Relaxed structures from a DFT study of these cases:
- an N dangling bond (backed by two Ga and one Al) with O in place of the N near the interface of SiO2 on the polar faces of Al0.25Ga0.75N
- an N dangling bond (backed by two Ga and one Al) near the interface of SiO2 on the polar faces of Al0.25Ga0.75N

They can include metastable forms and reference structures, such as a clean host or a free molecule. Learned potentials proposed many of the starting structures, and made any amorphous part.

A periodic cell (Al20Ga59H5N74O74Si33), relaxed in HSE06:
265
Lattice="11.4786 0 0 -0.4415 11.4701 0 0.8757 -0.6175 24.9292" pbc="T T T"
N 8.504 7.174 0.493
N 2.307 8.835 0.464
N 4.627 11.061 0.601
N 9.423 4.148 0.691
N 3.283 5.697 0.718
N 0.178 6.417 0.715
N 5.427 7.928 0.701
N 6.241 4.887 0.753
N 1.881 0.439 0.88
N 10.39 1.153 0.942
N 7.222 1.904 0.879
N 10.764 9.557 0.851
N 7.79 10.324 0.862
N 4.116 2.692 0.955
O 1.029 3.378 1.054
Ga 8.034 5.402 1.25
Ga 10.307 7.703 1.235
Ga 4.099 9.297 1.227
Ga 3.748 0.842 1.324
Ga 1.928 7.032 1.275
Ga 7.228 8.51 1.314
Al 1.058 10.075 1.279
Ga 6.796 0.082 1.361
Ga 9.012 2.39 1.416
Ga 2.791 3.971 1.442
Ga 11.15 4.696 1.364
Al 5.018 6.166 1.378
Al 9.501 10.862 1.435
Al 0.603 1.681 1.478
Ga 5.901 3.167 1.504
N 8.037 5.448 3.24
N 10.28 7.718 3.213
N 4.111 9.226 3.227
N 1.108 9.983 3.2
N 6.777 0.087 3.309
N 3.731 0.854 3.294
N 0.628 1.633 3.342
N 11.165 4.695 3.302
N 5.007 6.217 3.278
N 1.977 7.012 3.26
N 7.165 8.482 3.261
N 9.449 10.795 3.309
N 8.976 2.405 3.357
N 5.909 3.204 3.415
N 2.815 3.999 3.372
Ga 1.954 0.324 3.882
Ga 10.326 1.12 3.934
Ga 1.031 3.434 3.94
Ga 9.389 4.209 3.933
Al 6.321 4.975 3.919
Al 3.266 5.751 3.916
Ga 0.168 6.484 3.883
Ga 8.518 7.22 3.893
Al 5.428 7.987 3.865
Al 2.388 8.759 3.883
Ga 10.787 9.501 3.857
Ga 7.666 10.273 3.914
Ga 4.578 11.019 3.923
Ga 7.212 1.873 3.971
Ga 4.125 2.654 3.954
N 1.943 0.338 5.827
N 6.328 4.974 5.814
N 3.236 5.757 5.816
N 8.527 7.246 5.845
N 5.418 8.026 5.777
N 2.407 8.739 5.81
N 10.778 9.512 5.807
N 10.32 1.112 5.867
N 7.192 1.84 5.905
N 4.116 2.649 5.89
N 0.997 3.445 5.875
N 9.441 4.214 5.876
N 0.189 6.453 5.853
N 7.627 10.309 5.872
N 4.601 11.008 5.886
Al 11.186 4.696 6.45
Al 1.931 6.983 6.422
Al 4.146 9.253 6.447
Ga 9.434 10.78 6.445
Al 6.769 0.086 6.481
Ga 3.702 0.84 6.479
Ga 0.619 1.623 6.466
Ga 8.983 2.396 6.456
Ga 5.899 3.188 6.487
Ga 2.781 3.959 6.453
Ga 8.081 5.465 6.515
Ga 5.015 6.248 6.499
Ga 10.306 7.745 6.456
Ga 7.178 8.507 6.492
Ga 1.058 10.031 6.452
N 11.185 4.666 8.334
N 1.933 6.961 8.325
N 6.763 0.107 8.377
N 3.675 0.884 8.433
N 0.651 1.577 8.411
N 8.979 2.384 8.374
N 5.868 3.228 8.44
N 2.812 3.919 8.387
N 10.278 7.77 8.402
N 4.182 9.23 8.36
N 1.068 10.092 8.416
N 9.441 10.765 8.381
N 8.037 5.444 8.466
N 5.064 6.246 8.492
N 7.136 8.481 8.457
Al 4.119 2.676 8.935
Ga 0.119 6.462 8.931
Ga 2.385 8.761 8.909
Al 1.957 0.368 9.038
Ga 10.312 1.1 8.965
Ga 7.21 1.909 9.017
Ga 1.034 3.389 9.029
Ga 9.417 4.165 9.012
Ga 3.28 5.683 9.024
Ga 7.661 10.281 8.995
Ga 4.564 11.039 9.019
Al 6.322 4.951 9.133
Ga 8.515 7.239 9.099
Al 5.426 8.007 9.145
Ga 10.779 9.536 9.07
N 4.087 2.724 10.772
N 2.361 8.688 10.845
N 10.3 1.115 10.867
N 9.434 4.105 10.922
N 0.156 6.487 10.854
N 7.695 10.291 10.912
N 1.991 0.385 10.989
N 7.255 1.914 10.965
N 0.992 3.308 10.974
N 3.205 5.722 11.007
N 8.535 7.242 11.039
N 4.532 11.021 11.008
N 6.314 4.931 11.094
N 5.344 8.078 11.136
N 10.828 9.578 11.068
Al 1.877 6.952 11.16
Ga 6.795 0.112 11.511
Ga 3.8 0.996 11.479
Al 0.547 1.538 11.545
Al 9.023 2.368 11.54
Ga 11.198 4.672 11.514
Ga 9.434 10.831 11.531
Ga 5.821 3.08 11.572
Ga 2.748 3.891 11.641
Al 3.943 9.332 11.65
Ga 1.176 10.048 11.556
Ga 8.162 5.406 11.656
Ga 10.333 7.736 11.73
Ga 7.22 8.542 11.676
Ga 4.973 6.217 11.793
O 5.077 1.998 13.03
O 2.691 9.721 13.105
O 11.712 0.944 13.159
O 9.317 2.134 13.23
H 2.802 3.782 13.164
O 11.379 5.147 13.248
H 10.542 7.849 13.249
O 6.935 -0.07 13.28
O 8.693 5.253 13.371
O 7.526 8.921 13.443
O 4.973 6.058 13.621
O 9.08 11.043 13.716
Si 10.298 1.082 13.938
Si 7.497 10.412 14.027
Si 10.08 5.236 14.181
Si 5.205 2.275 14.64
O 3.27 7.695 14.657
Si 3.005 9.275 14.686
O 6.377 3.417 14.781
O 4.386 10.049 14.926
Si 4.138 6.354 14.965
O 3.732 2.71 15.147
O 10.166 4.001 15.213
O 3 5.22 15.232
O 10.087 6.547 15.169
O 10.632 1.458 15.471
O 6.921 10.479 15.549
O 5.613 1.017 15.553
O 1.158 3.228 15.68
Si 2.689 3.744 15.818
O 1.878 9.55 15.814
O 7.75 5.584 15.894
Si 5.378 10.92 15.854
Si 11.071 2.947 15.999
Si 7.121 4.071 16.071
O 5.045 6.563 16.332
Si 8.944 6.66 16.286
O 8.639 8.256 16.525
O 8.141 3.009 16.734
O 10.919 9.648 16.653
O 5.932 4.261 17.158
Si 0.968 9.39 17.163
O 2.969 3.791 17.386
Si 9.471 9.384 17.355
O 4.907 10.576 17.352
O 10.625 3.046 17.564
O 8.608 10.732 17.633
Si 5.588 5.757 17.666
O 9.462 6.169 17.739
O 1.081 7.935 17.914
Si 9.072 2.96 18.069
O 1.434 10.533 18.234
O 6.917 6.271 18.492
Si 3.127 4.606 18.747
O 4.384 5.631 18.726
Si 5.379 -0.46 18.907
O 8.878 1.583 18.865
Si 8.428 5.77 18.919
O 9.875 8.908 18.852
Si 8.474 0.034 18.96
O 1.824 5.537 18.978
O 4.495 0.888 19.113
O 8.586 4.159 19.061
O 6.905 -0.079 19.183
Si 1.383 7.063 19.275
Si 1.689 -0.38 19.759
O 3.392 3.424 19.803
O 4.448 9.728 19.792
O 2.111 1.166 19.966
O 2.61 7.804 20.015
Si 3.591 1.848 20.075
Si 9.957 9.84 20.183
O 11.195 10.864 20.178
O 8.907 6.492 20.277
O 11.575 6.895 20.269
O 8.668 10.789 20.268
Si 3.269 9.099 20.718
O 2.141 10.251 20.807
Si 10.182 7.127 21.049
O 10.04 8.718 21.322
O 4.352 1.888 21.495
O 5.809 -0.248 22.097
O 3.635 8.655 22.244
Si 5.252 1.161 22.596
O 10.091 6.467 22.556
O 5.375 4.213 23.223
O 6.151 8.64 23.182
O 11.469 4.305 23.28
O 2.778 4.723 23.307
O 1.561 7.313 23.284
O 6.435 1.946 23.383
O 10.213 1.922 23.385
O 8.788 4.103 23.409
O 7.407 6.263 23.41
O 1.559 0.868 23.499
Ga 6.029 10.379 23.536
O 8.214 -0.561 23.595
O 4.687 6.619 23.569
O 8.741 8.336 23.588
Si 2.711 8.377 23.567
O 4.143 0.648 23.737
Ga 7.026 3.716 23.729
Ga 1.216 5.554 23.681
Si 8.963 6.75 23.682
O 2.035 9.864 23.713
O 10.347 10.358 23.665
Si 10.224 3.464 23.798
Si 4.215 5.078 23.839
Ga 11.302 0.607 23.886
Si 6.16 7.239 23.855
Si 2.727 -0.043 24.048
Si 8.875 9.86 24.024
H 8.064 1.253 24.785
H 11.584 9.038 24.762
H 5.086 2.108 24.871

A periodic cell (Al20Ga59H5N74O74Si33, charge +1, net moment 1 μB), relaxed in HSE06:
265
Lattice="11.4786 0 0 -0.4415 11.4701 0 0.8757 -0.6175 24.9292" pbc="T T T"
N 8.507 7.172 0.488
N 2.309 8.832 0.461
N 4.63 11.059 0.597
N 9.427 4.146 0.688
N 3.286 5.694 0.714
N 0.183 6.414 0.714
N 5.43 7.926 0.697
N 6.245 4.884 0.751
N 10.767 9.555 0.849
N 1.884 0.435 0.878
N 10.393 1.149 0.94
N 7.226 1.9 0.877
N 7.794 10.32 0.858
N 4.119 2.688 0.952
O 1.032 3.375 1.055
Ga 8.038 5.399 1.246
Ga 10.311 7.7 1.231
Ga 4.102 9.295 1.222
Ga 3.751 0.838 1.32
Ga 1.932 7.029 1.272
Ga 7.231 8.507 1.31
Al 1.061 10.072 1.278
Ga 6.8 0.079 1.357
Ga 9.015 2.387 1.413
Ga 2.794 3.968 1.438
Ga 11.154 4.692 1.362
Al 5.021 6.163 1.374
Al 9.504 10.859 1.432
Al 0.607 1.677 1.476
Ga 5.905 3.163 1.5
N 8.041 5.445 3.239
N 10.284 7.715 3.212
N 4.115 9.223 3.224
N 1.111 9.979 3.2
N 6.782 0.083 3.307
N 3.734 0.849 3.292
N 0.631 1.629 3.342
N 11.169 4.692 3.303
N 5.011 6.214 3.276
N 1.98 7.008 3.26
N 7.169 8.479 3.259
N 9.453 10.79 3.309
N 8.98 2.401 3.356
N 5.913 3.199 3.412
N 2.819 3.996 3.37
Ga 1.957 0.319 3.877
Ga 10.33 1.116 3.929
Ga 4.129 2.649 3.947
Ga 1.035 3.429 3.934
Ga 9.393 4.205 3.928
Al 6.325 4.971 3.911
Al 3.27 5.747 3.91
Ga 0.173 6.481 3.878
Ga 8.523 7.217 3.887
Al 5.432 7.984 3.858
Al 2.392 8.756 3.879
Ga 10.791 9.497 3.854
Ga 7.67 10.27 3.909
Ga 4.582 11.015 3.916
Ga 7.215 1.868 3.965
N 1.946 0.333 5.826
N 6.331 4.969 5.811
N 3.24 5.754 5.814
N 8.531 7.242 5.845
N 5.424 8.022 5.773
N 2.411 8.735 5.812
N 10.781 9.507 5.809
N 10.323 1.105 5.868
N 7.197 1.835 5.903
N 4.121 2.643 5.887
N 1.002 3.439 5.874
N 9.445 4.209 5.876
N 0.193 6.45 5.857
N 7.633 10.305 5.873
N 4.606 11.004 5.885
Ga 8.987 2.39 6.448
Ga 2.787 3.954 6.441
Al 11.191 4.691 6.441
Al 1.936 6.98 6.416
Al 4.152 9.25 6.438
Ga 1.061 10.026 6.445
Ga 9.439 10.775 6.443
Al 6.774 0.082 6.474
Ga 3.706 0.834 6.47
Ga 0.623 1.617 6.458
Ga 5.903 3.182 6.476
Ga 8.083 5.46 6.503
Ga 5.02 6.246 6.486
Ga 10.309 7.74 6.451
Ga 7.182 8.504 6.482
N 11.191 4.661 8.332
N 1.94 6.958 8.329
N 6.77 0.103 8.376
N 3.676 0.876 8.431
N 0.654 1.571 8.409
N 8.985 2.377 8.373
N 5.872 3.22 8.435
N 2.819 3.914 8.38
N 10.282 7.764 8.411
N 4.19 9.226 8.357
N 1.068 10.085 8.419
N 9.449 10.759 8.39
N 8.038 5.439 8.462
N 5.07 6.245 8.486
N 7.143 8.478 8.455
Al 4.122 2.669 8.923
Ga 0.127 6.456 8.913
Ga 2.395 8.763 8.897
Al 1.958 0.361 9.031
Ga 10.318 1.097 8.961
Ga 7.214 1.905 9.008
Ga 1.045 3.381 9.011
Ga 9.418 4.16 8.988
Ga 3.292 5.675 9.009
Ga 7.664 10.277 8.989
Ga 4.57 11.036 9.005
Al 6.319 4.945 9.114
Ga 8.513 7.234 9.085
Al 5.434 8.004 9.137
Ga 10.786 9.528 9.066
N 4.089 2.716 10.764
N 2.375 8.69 10.836
N 10.306 1.114 10.875
N 9.436 4.11 10.906
N 0.175 6.476 10.856
N 7.701 10.287 10.913
N 1.987 0.377 10.989
N 7.264 1.911 10.965
N 1.002 3.303 10.963
N 3.22 5.717 10.999
N 8.523 7.227 11.044
N 4.537 11.019 11
N 6.306 4.921 11.08
Al 1.901 6.954 11.125
N 5.359 8.079 11.144
N 10.835 9.563 11.112
Ga 6.795 0.11 11.499
Ga 3.795 0.986 11.456
Al 0.558 1.538 11.545
Al 9.029 2.373 11.527
Ga 11.21 4.661 11.457
Ga 9.435 10.831 11.519
Ga 5.821 3.071 11.56
Ga 2.76 3.888 11.629
Ga 8.14 5.388 11.609
Al 3.955 9.331 11.637
Ga 1.197 10.04 11.568
Ga 10.335 7.717 11.708
Ga 7.227 8.548 11.685
Ga 4.978 6.216 11.785
O 5.085 2.003 13.028
O 2.686 9.726 13.099
O 11.726 0.987 13.177
O 9.358 2.228 13.232
H 2.793 3.791 13.155
O 11.319 5.111 13.229
O 6.928 -0.089 13.27
O 8.611 5.191 13.368
O 7.625 8.938 13.451
O 4.994 6.078 13.62
O 9.079 11.111 13.743
Si 10.309 1.14 13.938
Si 7.514 10.436 14.032
Si 10.007 5.112 14.104
H 10.062 7.427 14.505
Si 5.191 2.271 14.635
O 3.267 7.7 14.653
Si 3.004 9.282 14.677
O 6.359 3.419 14.798
O 4.386 10.049 14.918
Si 4.145 6.366 14.955
O 3.718 2.708 15.142
O 9.983 6.625 15.06
O 3.009 5.231 15.217
O 10.176 4.148 15.354
O 5.61 1.018 15.55
O 10.616 1.549 15.471
O 6.92 10.481 15.548
O 1.154 3.285 15.707
Si 2.704 3.762 15.822
O 1.865 9.55 15.798
O 7.734 5.589 15.851
Si 5.373 10.921 15.852
Si 11.082 2.999 16.052
Si 7.098 4.06 16.084
O 5.049 6.57 16.331
Si 8.823 6.689 16.329
O 8.629 8.288 16.497
O 10.911 9.622 16.622
O 8.156 3.036 16.738
O 5.942 4.28 17.186
Si 0.97 9.394 17.156
O 4.898 10.575 17.346
O 3.012 3.816 17.382
Si 9.473 9.419 17.358
O 10.628 3.063 17.61
O 8.617 10.764 17.624
Si 5.58 5.779 17.676
O 9.464 6.168 17.698
O 1.074 7.936 17.9
Si 9.068 2.971 18.091
O 1.416 10.545 18.217
O 6.945 6.312 18.444
Si 3.139 4.617 18.757
O 4.398 5.65 18.751
O 9.863 8.919 18.841
Si 5.369 -0.454 18.903
O 8.861 1.597 18.878
Si 8.435 5.787 18.922
Si 8.465 0.044 18.966
O 1.83 5.545 18.957
O 4.492 0.897 19.101
O 8.58 4.182 19.065
O 6.898 -0.077 19.165
Si 1.388 7.069 19.268
Si 1.684 -0.369 19.75
O 3.394 3.43 19.803
O 4.442 9.736 19.787
O 2.111 1.173 19.953
O 2.616 7.811 19.996
Si 3.592 1.852 20.076
Si 9.956 9.851 20.183
O 11.184 10.883 20.152
O 8.921 6.526 20.253
O 11.578 6.896 20.253
O 8.658 10.787 20.263
Si 3.266 9.104 20.716
O 2.128 10.248 20.79
Si 10.198 7.136 21.055
O 10.06 8.728 21.314
O 4.354 1.886 21.491
O 5.812 -0.249 22.091
O 3.632 8.654 22.235
O 10.087 6.465 22.545
Si 5.255 1.159 22.595
O 5.382 4.216 23.215
O 6.152 8.639 23.175
O 11.469 4.31 23.274
O 2.783 4.718 23.301
O 1.564 7.308 23.277
O 6.437 1.946 23.379
O 10.218 1.923 23.38
O 8.792 4.106 23.405
O 7.409 6.264 23.403
O 1.562 0.865 23.494
Ga 6.032 10.377 23.533
O 8.216 -0.564 23.59
O 4.686 6.619 23.565
O 8.751 8.335 23.577
Si 2.712 8.373 23.565
O 4.146 0.645 23.733
Ga 7.03 3.715 23.729
Ga 1.224 5.549 23.683
Si 8.963 6.748 23.68
O 2.038 9.861 23.708
O 10.35 10.359 23.658
Si 10.227 3.464 23.795
Si 4.22 5.076 23.834
Ga 11.305 0.607 23.886
Si 6.16 7.238 23.851
Si 2.729 -0.046 24.046
Si 8.878 9.859 24.021
H 8.069 1.249 24.782
H 11.588 9.036 24.759
H 5.088 2.105 24.869

A periodic cell (Al20Ga59H5N74O74Si33, charge +2), relaxed in HSE06:
265
Lattice="11.4786 0 0 -0.4415 11.4701 0 0.8757 -0.6175 24.9292" pbc="T T T"
N 8.507 7.17 0.493
N 2.31 8.83 0.463
N 4.631 11.058 0.597
N 9.428 4.145 0.694
N 3.286 5.694 0.718
N 0.183 6.414 0.72
N 5.43 7.926 0.698
N 6.245 4.884 0.755
N 1.885 0.434 0.88
N 10.393 1.148 0.944
N 7.226 1.9 0.878
N 10.767 9.552 0.855
N 7.794 10.319 0.865
N 4.119 2.688 0.953
O 1.031 3.376 1.062
Ga 8.038 5.398 1.244
Ga 10.31 7.699 1.23
Ga 4.102 9.295 1.216
Ga 3.752 0.838 1.314
Ga 1.933 7.029 1.27
Ga 7.231 8.506 1.307
Al 1.062 10.071 1.274
Ga 6.799 0.078 1.352
Ga 9.015 2.385 1.41
Ga 2.795 3.968 1.435
Ga 11.154 4.692 1.363
Al 5.021 6.163 1.371
Al 9.505 10.858 1.432
Al 0.607 1.677 1.473
Ga 5.904 3.162 1.498
N 8.042 5.445 3.244
N 10.285 7.715 3.22
N 4.115 9.223 3.225
N 1.111 9.979 3.204
N 6.782 0.084 3.308
N 3.735 0.85 3.292
N 0.632 1.628 3.343
N 11.17 4.693 3.31
N 5.011 6.214 3.277
N 1.98 7.008 3.267
N 7.171 8.478 3.262
N 9.455 10.79 3.314
N 8.98 2.4 3.359
N 5.914 3.198 3.414
N 2.82 3.995 3.372
Ga 10.792 9.497 3.85
Ga 1.959 0.321 3.87
Ga 10.331 1.118 3.924
Ga 4.129 2.648 3.941
Ga 1.038 3.428 3.928
Ga 9.393 4.204 3.922
Al 6.324 4.97 3.904
Al 3.271 5.745 3.905
Ga 0.174 6.481 3.875
Ga 8.523 7.216 3.884
Al 5.431 7.984 3.85
Al 2.393 8.756 3.873
Ga 7.67 10.271 3.9
Ga 4.582 11.016 3.909
Ga 7.216 1.868 3.96
N 1.947 0.335 5.827
N 6.33 4.967 5.809
N 3.242 5.752 5.816
N 5.423 8.022 5.771
N 2.412 8.737 5.814
N 10.781 9.507 5.82
N 10.326 1.108 5.871
N 7.199 1.836 5.905
N 4.121 2.643 5.888
N 1.003 3.437 5.874
N 9.446 4.207 5.878
N 0.193 6.451 5.873
N 8.532 7.241 5.857
N 7.633 10.307 5.872
N 4.607 11.005 5.885
Ga 8.987 2.389 6.445
Ga 2.787 3.951 6.434
Al 11.19 4.682 6.43
Al 1.944 6.982 6.406
Ga 10.308 7.741 6.442
Al 4.154 9.253 6.429
Ga 1.067 10.031 6.429
Ga 9.436 10.781 6.427
Al 6.773 0.084 6.467
Ga 3.708 0.835 6.463
Ga 0.625 1.618 6.455
Ga 5.902 3.18 6.469
Ga 8.082 5.451 6.488
Ga 5.022 6.245 6.475
Ga 7.177 8.509 6.465
N 11.191 4.652 8.331
N 1.952 6.961 8.331
N 6.772 0.103 8.376
N 3.678 0.876 8.43
N 0.656 1.572 8.416
N 8.986 2.379 8.378
N 5.871 3.218 8.435
N 2.816 3.91 8.381
N 10.282 7.765 8.448
N 7.134 8.484 8.449
N 4.191 9.229 8.354
N 1.074 10.093 8.418
N 9.446 10.767 8.386
N 8.035 5.428 8.459
N 5.075 6.244 8.482
Al 4.123 2.666 8.919
Ga 0.154 6.436 8.855
Ga 2.401 8.773 8.888
Al 1.965 0.369 9.033
Ga 10.319 1.103 8.961
Ga 7.213 1.905 9.003
Ga 1.048 3.378 9.015
Ga 9.42 4.157 8.991
Ga 3.304 5.665 8.998
Ga 8.471 7.221 9.029
Ga 10.795 9.565 9.011
Ga 7.663 10.281 8.983
Ga 4.571 11.039 9
Al 6.314 4.938 9.108
Al 5.426 8.004 9.127
N 4.087 2.717 10.763
N 0.193 6.48 10.831
N 2.38 8.698 10.831
N 10.312 1.101 10.877
N 9.442 4.113 10.921
N 7.707 10.282 10.908
N 1.988 0.377 10.994
N 7.267 1.912 10.964
N 0.995 3.314 10.982
N 3.224 5.712 10.99
N 8.514 7.22 11.031
N 4.539 11.019 10.999
N 6.307 4.923 11.081
Al 1.928 6.962 11.092
N 5.361 8.075 11.14
N 10.839 9.548 11.165
Ga 10.314 7.723 11.257
Ga 6.796 0.111 11.494
Ga 3.803 0.989 11.47
Al 0.559 1.535 11.549
Al 9.033 2.363 11.526
Ga 11.209 4.664 11.482
Ga 5.82 3.066 11.558
Ga 2.767 3.887 11.633
Ga 8.13 5.368 11.621
Al 3.964 9.334 11.633
Ga 1.224 10.049 11.598
Ga 9.422 10.836 11.556
Ga 7.211 8.561 11.685
Ga 4.976 6.214 11.789
O 5.077 1.992 13.022
O 2.66 9.731 13.099
O 11.729 0.972 13.177
O 9.366 2.219 13.228
H 2.794 3.807 13.16
O 11.277 5.309 13.209
O 6.927 -0.104 13.261
O 8.594 5.242 13.383
O 7.634 8.928 13.44
O 4.978 6.085 13.621
O 9.079 11.1 13.72
Si 10.312 1.13 13.94
Si 7.508 10.421 14.03
Si 9.988 5.153 14.114
Si 5.193 2.268 14.631
O 3.24 7.702 14.644
Si 2.988 9.286 14.683
O 6.361 3.419 14.779
O 4.372 10.052 14.908
Si 4.126 6.37 14.956
O 3.724 2.713 15.138
O 9.966 6.635 15.109
O 2.989 5.232 15.213
O 10.204 4.099 15.271
H 10.813 7.046 15.322
O 5.617 1.015 15.54
O 10.619 1.52 15.475
O 6.911 10.467 15.541
O 1.159 3.267 15.694
Si 2.705 3.758 15.824
O 7.725 5.605 15.825
O 1.845 9.549 15.799
Si 5.365 10.917 15.851
Si 11.087 2.978 16.038
Si 7.088 4.071 16.069
O 5.028 6.58 16.329
Si 8.768 6.713 16.36
O 8.579 8.304 16.532
O 10.891 9.577 16.601
O 8.159 3.064 16.722
O 5.928 4.292 17.162
Si 0.951 9.392 17.163
O 4.884 10.573 17.34
O 3.004 3.82 17.382
Si 9.455 9.43 17.367
O 10.621 3.086 17.587
O 8.618 10.786 17.617
Si 5.561 5.784 17.672
O 9.442 6.181 17.707
O 1.058 7.919 17.88
Si 9.063 2.987 18.082
O 1.375 10.542 18.224
O 6.934 6.316 18.428
Si 3.127 4.616 18.763
O 4.387 5.649 18.75
O 9.867 8.943 18.846
Si 5.36 -0.451 18.9
O 8.858 1.612 18.863
Si 8.418 5.793 18.936
Si 8.458 0.061 18.961
O 1.817 5.545 18.958
O 6.89 -0.063 19.145
O 4.48 0.898 19.095
O 8.571 4.189 19.064
Si 1.375 7.069 19.268
Si 1.669 -0.364 19.763
O 3.385 3.43 19.805
O 4.438 9.738 19.782
O 2.102 1.176 19.953
O 2.603 7.821 19.979
Si 3.586 1.852 20.078
O 11.56 6.908 20.247
Si 9.943 9.867 20.197
O 11.173 10.897 20.182
O 8.902 6.537 20.261
O 8.645 10.803 20.259
Si 3.261 9.105 20.711
O 2.124 10.251 20.789
Si 10.185 7.145 21.059
O 10.039 8.736 21.319
O 4.352 1.884 21.489
O 5.813 -0.247 22.087
O 3.625 8.647 22.227
O 10.084 6.466 22.545
Si 5.255 1.16 22.594
O 5.382 4.218 23.217
O 6.147 8.638 23.175
O 11.468 4.309 23.279
O 2.782 4.714 23.306
O 1.561 7.307 23.279
O 6.436 1.947 23.38
O 10.213 1.921 23.388
O 8.793 4.112 23.413
O 7.405 6.261 23.404
O 1.561 0.864 23.499
Ga 6.033 10.378 23.527
O 8.218 -0.566 23.595
O 4.681 6.621 23.568
O 8.745 8.331 23.587
Si 2.712 8.369 23.562
O 4.147 0.643 23.734
Ga 7.03 3.715 23.727
Ga 1.224 5.547 23.684
Si 8.96 6.743 23.683
O 2.042 9.858 23.711
O 10.351 10.354 23.666
Si 10.227 3.464 23.799
Si 4.218 5.076 23.835
Ga 11.303 0.605 23.885
Si 6.158 7.238 23.85
Si 2.731 -0.047 24.046
Si 8.878 9.855 24.026
H 8.069 1.25 24.783
H 11.586 9.034 24.764
H 5.089 2.106 24.869
